Relaxed crystal structures

Cu2CdGeSeS3 (Pmn21), relaxed in HSE06:
{"group": "Pmn2_1", "cell": {"a": 7.829, "b": 6.635, "c": 6.436}, "sites": [["Cu", "4b", 0.264, 0.3332, 0.005], ["Cd", "2a", 0, 0.8335, -0.0044], ["Ge", "2a", 0, 0.1742, 0.4849], ["Se", "2a", 0, 0.2045, 0.851], ["S", "2a", 0, 0.8487, 0.3926], ["S", "4b", 0.228, 0.3418, 0.3634]]}

Cd3Se2S (Cc), relaxed in HSE06:
{"group": "Cc", "cell": {"a": 7.417, "b": 12.853, "c": 7.413, "beta": 109.42}, "sites": [["Cd", "4a", 0, 0.0782, 0], ["Cd", "4a", 0.0029, 0.2439, 0.512], ["Cd", "4a", 0.0159, 0.4165, 0.0123], ["Se", "4a", 0.3805, 0.084, 0.1327], ["Se", "4a", 0.3818, 0.252, 0.6327], ["S", "4a", 0.3812, 0.4186, 0.1334]]}

Cd2SeS (Pna21), relaxed in HSE06:
{"group": "Pna2_1", "cell": {"a": 7.37, "b": 8.51, "c": 6.929}, "sites": [["S", "4a", 0.08, 0.1258, 0], ["Se", "4a", 0.085, 0.6243, 0.0003], ["Cd", "4a", 0.0769, 0.1187, 0.3686], ["Cd", "4a", 0.0914, 0.6313, 0.3843]]}
